Relaxed point defects in PuAl4 (Imma)

Each is one defect in a periodic cell, named by the atoms that it adds and removes. Nearby atoms may have rearranged, and its site needn't be the most stable one. Unless it was free, the lattice is the bulk crystal's, which may come from another functional.

One interstitial H atom (Al16HPu4, net moment 0.1 μB), relaxed in r2SCAN with the lattice free:
21
Lattice="4.3611 6.2961 0.0212 4.3668 -6.3 -0.017 2.1774 3.1274 -6.8636" pbc="T T T"
Al 6.541 0.272 -6.773
Al 6.535 9.166 -6.759
H 6.54 -1.6 -6.313
Pu 4.461 -1.557 -5.347
Al 4.367 1.587 -5.294
Al 8.727 1.589 -5.285
Pu 4.259 4.743 -5.326
Al 6.562 3.048 -4.161
Al 2.169 2.871 -4.057
Al 6.532 6.413 -4.129
Al 6.558 0.283 -4.047
Al 4.353 -3.342 -2.654
Al 4.354 0.179 -2.708
Al 4.396 2.976 -2.725
Al 8.758 0.198 -2.628
Al 2.232 1.559 -1.551
Pu 2.192 -1.584 -1.527
Pu 6.558 -1.588 -1.536
Al 6.511 1.578 -1.545
Al 4.367 0.075 -0.001
Al 4.363 3.086 0.002
